Relaxed crystal structures

Nd8Cr7IrO24 (P-1), relaxed in r2SCAN+U:
{"group": "P-1", "cell": {"a": 7.77, "b": 7.771, "c": 9.453, "alpha": 113.85, "beta": 113.53, "gamma": 91.27}, "sites": [["Nd", "2i", 0.0937, 0.645, 0.7475], ["Nd", "2i", 0.1019, 0.1546, 0.7474], ["Nd", "2i", 0.3901, 0.3425, 0.2494], ["Nd", "2i", 0.4052, 0.8562, 0.2495], ["Cr", "1a", 0, 0, 0], ["Cr", "1c", 0, 0.5, 0], ["Cr", "1d", 0.5, 0, 0], ["Cr", "2i", 0.2494, 0.2488, 0.4988], ["Cr", "2i", 0.2512, 0.7495, 0.5003], ["Ir", "1e", 0.5, 0.5, 0], ["O", "2i", 0.0216, 0.3108, 0.5424], ["O", "2i", 0.0632, 0.2713, 0.0413], ["O", "2i", 0.0762, 0.094, 0.2495], ["O", "2i", 0.1583, 0.6745, 0.2503], ["O", "2i", 0.2205, 0.5204, 0.9491], ["O", "2i", 0.2311, 0.0205, 0.5425], ["O", "2i", 0.2669, 0.478, 0.4558], ["O", "2i", 0.2698, 0.9776, 0.0414], ["O", "2i", 0.3459, 0.8221, 0.7501], ["O", "2i", 0.4279, 0.2176, 0.9488], ["O", "2i", 0.431, 0.406, 0.7438], ["O", "2i", 0.4767, 0.187, 0.4544]]}

Nd8YCr7O24 (P-1), relaxed in r2SCAN+U:
{"group": "P-1", "cell": {"a": 7.841, "b": 7.843, "c": 9.52, "alpha": 113.61, "beta": 113.47, "gamma": 91.55}, "sites": [["Nd", "2i", 0.1456, 0.5869, 0.7463], ["Nd", "2i", 0.1627, 0.1108, 0.7493], ["Nd", "2i", 0.3511, 0.406, 0.2569], ["Nd", "2i", 0.3632, 0.9038, 0.2549], ["Y", "1a", 0, 0, 0], ["Cr", "1c", 0, 0.5, 0], ["Cr", "1d", 0.5, 0, 0], ["Cr", "1e", 0.5, 0.5, 0], ["Cr", "2i", 0.2485, 0.7498, 0.501], ["Cr", "2i", 0.2504, 0.2473, 0.5022], ["O", "2i", 0.0195, 0.708, 0.9439], ["O", "2i", 0.0231, 0.2342, 0.5479], ["O", "2i", 0.0998, 0.065, 0.2674], ["O", "2i", 0.179, 0.6599, 0.2519], ["O", "2i", 0.189, 0.4767, 0.4576], ["O", "2i", 0.2303, 0.4324, 0.9599], ["O", "2i", 0.2956, 0.0788, 0.059], ["O", "2i", 0.3133, 0.8447, 0.7495], ["O", "2i", 0.3145, 0.0232, 0.5498], ["O", "2i", 0.4055, 0.422, 0.7514], ["O", "2i", 0.4742, 0.7696, 0.0426], ["O", "2i", 0.48, 0.2683, 0.4579]]}

Nd8YCr7O24 (P-1), relaxed in HSE06:
{"group": "P-1", "cell": {"a": 7.822, "b": 7.824, "c": 9.49, "alpha": 113.6, "beta": 113.41, "gamma": 91.65}, "sites": [["Nd", "2i", 0.1458, 0.5865, 0.7464], ["Nd", "2i", 0.1635, 0.1106, 0.7492], ["Nd", "2i", 0.3506, 0.4064, 0.2569], ["Nd", "2i", 0.363, 0.9047, 0.2551], ["Y", "1a", 0, 0, 0], ["Cr", "1c", 0, 0.5, 0], ["Cr", "1d", 0.5, 0, 0], ["Cr", "1e", 0.5, 0.5, 0], ["Cr", "2i", 0.2484, 0.7497, 0.5009], ["Cr", "2i", 0.2502, 0.2474, 0.5021], ["O", "2i", 0.0197, 0.7079, 0.944], ["O", "2i", 0.0231, 0.2342, 0.5481], ["O", "2i", 0.1, 0.0645, 0.2675], ["O", "2i", 0.1798, 0.6595, 0.252], ["O", "2i", 0.1887, 0.4768, 0.4575], ["O", "2i", 0.2303, 0.4322, 0.9597], ["O", "2i", 0.2959, 0.0788, 0.0594], ["O", "2i", 0.3128, 0.8449, 0.7494], ["O", "2i", 0.3148, 0.0232, 0.5498], ["O", "2i", 0.405, 0.4228, 0.7514], ["O", "2i", 0.4746, 0.7698, 0.043], ["O", "2i", 0.48, 0.2688, 0.458]]}

Nd8NiCr7O24 (P-1), relaxed in r2SCAN+U:
{"group": "P-1", "cell": {"a": 7.722, "b": 7.769, "c": 9.415, "alpha": 113.9, "beta": 113.67, "gamma": 90.97}, "sites": [["Nd", "2i", 0.0926, 0.1431, 0.7507], ["Nd", "2i", 0.104, 0.6556, 0.752], ["Nd", "2i", 0.3901, 0.8456, 0.2492], ["Nd", "2i", 0.3987, 0.3584, 0.2497], ["Ni", "1a", 0, 0, 0], ["Cr", "1c", 0, 0.5, 0], ["Cr", "1d", 0.5, 0, 0], ["Cr", "1e", 0.5, 0.5, 0], ["Cr", "2i", 0.2508, 0.251, 0.5021], ["Cr", "2i", 0.2508, 0.7499, 0.5019], ["O", "2i", 0.0234, 0.8116, 0.5443], ["O", "2i", 0.0608, 0.7679, 0.0438], ["O", "2i", 0.0789, 0.5939, 0.2522], ["O", "2i", 0.1597, 0.177, 0.2558], ["O", "2i", 0.2343, 0.5228, 0.5464], ["O", "2i", 0.2421, 0.0178, 0.9563], ["O", "2i", 0.2689, 0.979, 0.4596], ["O", "2i", 0.2713, 0.482, 0.0429], ["O", "2i", 0.3436, 0.3238, 0.7519], ["O", "2i", 0.4291, 0.9078, 0.7568], ["O", "2i", 0.4379, 0.73, 0.957], ["O", "2i", 0.4777, 0.6897, 0.4567]]}

Nd8NiGa7O24 (P-1), relaxed in r2SCAN+U:
{"group": "P-1", "cell": {"a": 7.71, "b": 7.791, "c": 9.417, "alpha": 114.18, "beta": 113.46, "gamma": 91.2}, "sites": [["Nd", "2i", 0.0928, 0.1433, 0.7523], ["Nd", "2i", 0.106, 0.657, 0.7524], ["Nd", "2i", 0.3926, 0.8475, 0.2495], ["Nd", "2i", 0.4011, 0.3577, 0.2497], ["Ni", "1a", 0, 0, 0], ["Ga", "1c", 0, 0.5, 0], ["Ga", "1d", 0.5, 0, 0], ["Ga", "1e", 0.5, 0.5, 0], ["Ga", "2i", 0.2497, 0.2495, 0.5024], ["Ga", "2i", 0.2493, 0.7492, 0.5005], ["O", "2i", 0.0218, 0.8109, 0.5456], ["O", "2i", 0.0633, 0.7635, 0.044], ["O", "2i", 0.0778, 0.5926, 0.2525], ["O", "2i", 0.1542, 0.1683, 0.245], ["O", "2i", 0.2329, 0.5192, 0.5415], ["O", "2i", 0.2228, 0.0187, 0.9585], ["O", "2i", 0.2665, 0.9775, 0.4574], ["O", "2i", 0.2744, 0.4814, 0.0434], ["O", "2i", 0.3429, 0.3247, 0.7506], ["O", "2i", 0.4226, 0.9052, 0.7516], ["O", "2i", 0.4409, 0.7318, 0.9578], ["O", "2i", 0.4814, 0.6921, 0.4599]]}

Nd8Cr7SbO24 (P-1), relaxed in r2SCAN+U:
{"group": "P-1", "cell": {"a": 7.852, "b": 7.851, "c": 9.525, "alpha": 113.43, "beta": 113.44, "gamma": 91.72}, "sites": [["Nd", "2i", 0.1469, 0.5862, 0.7451], ["Nd", "2i", 0.164, 0.1119, 0.75], ["Nd", "2i", 0.3495, 0.408, 0.2581], ["Nd", "2i", 0.3633, 0.9053, 0.2547], ["Sb", "1a", 0, 0, 0], ["Cr", "1c", 0, 0.5, 0], ["Cr", "1d", 0.5, 0, 0], ["Cr", "1e", 0.5, 0.5, 0], ["Cr", "2i", 0.2479, 0.7507, 0.501], ["Cr", "2i", 0.2513, 0.2482, 0.5031], ["O", "2i", 0.019, 0.7064, 0.9408], ["O", "2i", 0.0235, 0.234, 0.5483], ["O", "2i", 0.1005, 0.0646, 0.2691], ["O", "2i", 0.1792, 0.6612, 0.252], ["O", "2i", 0.1883, 0.4777, 0.4583], ["O", "2i", 0.2302, 0.432, 0.96], ["O", "2i", 0.2986, 0.0821, 0.0623], ["O", "2i", 0.3122, 0.8461, 0.7496], ["O", "2i", 0.3154, 0.0239, 0.5504], ["O", "2i", 0.4063, 0.4231, 0.7521], ["O", "2i", 0.4736, 0.7695, 0.0427], ["O", "2i", 0.4809, 0.2694, 0.4583]]}

Nd8Cr7OsO24 (P-1), relaxed in r2SCAN+U:
{"group": "P-1", "cell": {"a": 7.756, "b": 7.756, "c": 9.47, "alpha": 113.61, "beta": 113.53, "gamma": 91.14}, "sites": [["Nd", "2i", 0.0931, 0.6437, 0.7474], ["Nd", "2i", 0.1017, 0.1519, 0.7456], ["Nd", "2i", 0.3905, 0.3447, 0.2495], ["Nd", "2i", 0.405, 0.8579, 0.252], ["Cr", "1a", 0, 0, 0], ["Cr", "1c", 0, 0.5, 0], ["Cr", "1d", 0.5, 0, 0], ["Cr", "2i", 0.2496, 0.2487, 0.498], ["Cr", "2i", 0.2509, 0.7489, 0.5005], ["Os", "1e", 0.5, 0.5, 0], ["O", "2i", 0.0214, 0.3111, 0.5414], ["O", "2i", 0.0626, 0.2715, 0.0416], ["O", "2i", 0.0758, 0.0936, 0.2488], ["O", "2i", 0.1577, 0.6737, 0.2503], ["O", "2i", 0.2209, 0.5134, 0.9476], ["O", "2i", 0.2295, 0.019, 0.5406], ["O", "2i", 0.2669, 0.4776, 0.4546], ["O", "2i", 0.2701, 0.978, 0.0416], ["O", "2i", 0.3454, 0.8212, 0.7503], ["O", "2i", 0.4331, 0.2179, 0.946], ["O", "2i", 0.4294, 0.4028, 0.7398], ["O", "2i", 0.4771, 0.1868, 0.4536]]}

Nd8Cr7RhO24 (P-1), relaxed in r2SCAN+U:
{"group": "P-1", "cell": {"a": 7.762, "b": 7.762, "c": 9.447, "alpha": 113.86, "beta": 113.57, "gamma": 91.19}, "sites": [["Nd", "2i", 0.0938, 0.141, 0.7505], ["Nd", "2i", 0.1035, 0.6532, 0.7479], ["Nd", "2i", 0.3933, 0.8442, 0.2491], ["Nd", "2i", 0.4063, 0.3551, 0.2519], ["Cr", "1a", 0, 0, 0], ["Cr", "1c", 0, 0.5, 0], ["Cr", "1d", 0.5, 0, 0], ["Cr", "2i", 0.2501, 0.2497, 0.499], ["Cr", "2i", 0.2495, 0.7508, 0.4998], ["Rh", "1e", 0.5, 0.5, 0], ["O", "2i", 0.0221, 0.8107, 0.5438], ["O", "2i", 0.063, 0.7715, 0.0416], ["O", "2i", 0.0733, 0.5955, 0.2499], ["O", "2i", 0.1556, 0.1736, 0.2497], ["O", "2i", 0.2298, 0.0207, 0.9584], ["O", "2i", 0.2319, 0.5208, 0.5424], ["O", "2i", 0.2676, 0.9781, 0.455], ["O", "2i", 0.2695, 0.4794, 0.0496], ["O", "2i", 0.3387, 0.3151, 0.7452], ["O", "2i", 0.4242, 0.9076, 0.7499], ["O", "2i", 0.4304, 0.7284, 0.9505], ["O", "2i", 0.4781, 0.6887, 0.4573]]}

Nd8MnCr7O24 (P-1), relaxed in r2SCAN+U:
{"group": "P-1", "cell": {"a": 7.756, "b": 7.795, "c": 9.397, "alpha": 113.76, "beta": 113.86, "gamma": 91.22}, "sites": [["Nd", "2i", 0.1443, 0.5947, 0.7497], ["Nd", "2i", 0.1547, 0.1077, 0.7504], ["Nd", "2i", 0.3441, 0.3948, 0.2493], ["Nd", "2i", 0.3572, 0.9031, 0.249], ["Mn", "1a", 0, 0, 0], ["Cr", "1c", 0, 0.5, 0], ["Cr", "1d", 0.5, 0, 0], ["Cr", "1e", 0.5, 0.5, 0], ["Cr", "2i", 0.2501, 0.25, 0.4988], ["Cr", "2i", 0.25, 0.7507, 0.5003], ["O", "2i", 0.0202, 0.7195, 0.953], ["O", "2i", 0.0213, 0.2318, 0.5418], ["O", "2i", 0.0915, 0.0721, 0.2433], ["O", "2i", 0.176, 0.659, 0.251], ["O", "2i", 0.1899, 0.4781, 0.4567], ["O", "2i", 0.2293, 0.4359, 0.9578], ["O", "2i", 0.2754, 0.0643, 0.0451], ["O", "2i", 0.3093, 0.022, 0.5415], ["O", "2i", 0.3225, 0.8457, 0.7501], ["O", "2i", 0.4058, 0.4227, 0.7486], ["O", "2i", 0.4782, 0.2663, 0.4552], ["O", "2i", 0.4804, 0.77, 0.0418]]}

Nd8MnGa7O24 (P-1), relaxed in r2SCAN+U:
{"group": "P-1", "cell": {"a": 7.726, "b": 7.823, "c": 9.42, "alpha": 113.72, "beta": 113.69, "gamma": 91.36}, "sites": [["Nd", "2i", 0.1443, 0.594, 0.7497], ["Nd", "2i", 0.1541, 0.1077, 0.7494], ["Nd", "2i", 0.3426, 0.3945, 0.2494], ["Nd", "2i", 0.3563, 0.9039, 0.2497], ["Mn", "1a", 0, 0, 0], ["Ga", "1c", 0, 0.5, 0], ["Ga", "1d", 0.5, 0, 0], ["Ga", "1e", 0.5, 0.5, 0], ["Ga", "2i", 0.2509, 0.2506, 0.5002], ["Ga", "2i", 0.2509, 0.751, 0.501], ["O", "2i", 0.0194, 0.714, 0.9538], ["O", "2i", 0.022, 0.2323, 0.5419], ["O", "2i", 0.093, 0.0748, 0.2485], ["O", "2i", 0.1769, 0.6607, 0.2535], ["O", "2i", 0.19, 0.4792, 0.4571], ["O", "2i", 0.2322, 0.4354, 0.957], ["O", "2i", 0.2665, 0.0614, 0.0426], ["O", "2i", 0.3101, 0.0221, 0.5434], ["O", "2i", 0.3261, 0.8456, 0.7513], ["O", "2i", 0.4071, 0.4235, 0.7496], ["O", "2i", 0.4763, 0.2662, 0.4542], ["O", "2i", 0.4806, 0.7735, 0.0417]]}

Nd8AlCr7O24 (P-1), relaxed in r2SCAN+U:
{"group": "P-1", "cell": {"a": 7.713, "b": 7.716, "c": 9.411, "alpha": 113.83, "beta": 113.94, "gamma": 90.68}, "sites": [["Nd", "2i", 0.0996, 0.1408, 0.7517], ["Nd", "2i", 0.1082, 0.6518, 0.7503], ["Nd", "2i", 0.39, 0.8487, 0.2488], ["Nd", "2i", 0.4002, 0.3574, 0.2503], ["Al", "1a", 0, 0, 0], ["Cr", "1c", 0, 0.5, 0], ["Cr", "1d", 0.5, 0, 0], ["Cr", "1e", 0.5, 0.5, 0], ["Cr", "2i", 0.2493, 0.2486, 0.4985], ["Cr", "2i", 0.2494, 0.7501, 0.4998], ["O", "2i", 0.0218, 0.81, 0.5435], ["O", "2i", 0.0548, 0.7752, 0.0396], ["O", "2i", 0.0759, 0.5948, 0.2496], ["O", "2i", 0.1515, 0.1664, 0.2434], ["O", "2i", 0.2248, 0.0146, 0.9608], ["O", "2i", 0.2319, 0.5197, 0.5406], ["O", "2i", 0.2668, 0.9785, 0.4567], ["O", "2i", 0.2715, 0.4861, 0.0438], ["O", "2i", 0.3436, 0.3256, 0.7494], ["O", "2i", 0.4218, 0.9068, 0.7501], ["O", "2i", 0.4429, 0.7283, 0.9565], ["O", "2i", 0.4789, 0.6907, 0.4587]]}

Nd8Cr7RuO24 (P-1), relaxed in r2SCAN+U:
{"group": "P-1", "cell": {"a": 7.757, "b": 7.794, "c": 9.423, "alpha": 113.76, "beta": 113.43, "gamma": 91.5}, "sites": [["Nd", "2i", 0.0929, 0.141, 0.7495], ["Nd", "2i", 0.1026, 0.656, 0.7486], ["Nd", "2i", 0.3923, 0.8475, 0.249], ["Nd", "2i", 0.4084, 0.3548, 0.2503], ["Cr", "1a", 0, 0, 0], ["Cr", "1c", 0, 0.5, 0], ["Cr", "1d", 0.5, 0, 0], ["Cr", "2i", 0.2493, 0.7498, 0.4991], ["Cr", "2i", 0.2508, 0.25, 0.5001], ["Ru", "1e", 0.5, 0.5, 0], ["O", "2i", 0.0216, 0.8113, 0.5434], ["O", "2i", 0.0626, 0.7715, 0.0413], ["O", "2i", 0.072, 0.5956, 0.2498], ["O", "2i", 0.1575, 0.1731, 0.2499], ["O", "2i", 0.2294, 0.0227, 0.958], ["O", "2i", 0.2318, 0.5205, 0.5431], ["O", "2i", 0.2673, 0.978, 0.4553], ["O", "2i", 0.2678, 0.4776, 0.0456], ["O", "2i", 0.3431, 0.3148, 0.7463], ["O", "2i", 0.4243, 0.9063, 0.7489], ["O", "2i", 0.4274, 0.7319, 0.9513], ["O", "2i", 0.4767, 0.6878, 0.4555]]}

Nd8BiCr7O24 (P-1), relaxed in r2SCAN+U:
{"group": "P-1", "cell": {"a": 7.874, "b": 7.883, "c": 9.549, "alpha": 113.43, "beta": 113.29, "gamma": 91.86}, "sites": [["Nd", "2i", 0.148, 0.5846, 0.744], ["Nd", "2i", 0.1655, 0.114, 0.75], ["Nd", "2i", 0.35, 0.4118, 0.26], ["Nd", "2i", 0.3651, 0.9062, 0.2559], ["Bi", "1a", 0, 0, 0], ["Cr", "1c", 0, 0.5, 0], ["Cr", "1d", 0.5, 0, 0], ["Cr", "1e", 0.5, 0.5, 0], ["Cr", "2i", 0.2471, 0.7511, 0.5012], ["Cr", "2i", 0.2516, 0.2476, 0.5038], ["O", "2i", 0.0177, 0.6982, 0.9349], ["O", "2i", 0.0243, 0.2351, 0.5497], ["O", "2i", 0.1022, 0.0599, 0.2746], ["O", "2i", 0.18, 0.6634, 0.2525], ["O", "2i", 0.1887, 0.4777, 0.4589], ["O", "2i", 0.2312, 0.4307, 0.9617], ["O", "2i", 0.3084, 0.0881, 0.0708], ["O", "2i", 0.3076, 0.8476, 0.7499], ["O", "2i", 0.3161, 0.0246, 0.5526], ["O", "2i", 0.4057, 0.4219, 0.7521], ["O", "2i", 0.4717, 0.7688, 0.0419], ["O", "2i", 0.4815, 0.2696, 0.4593]]}
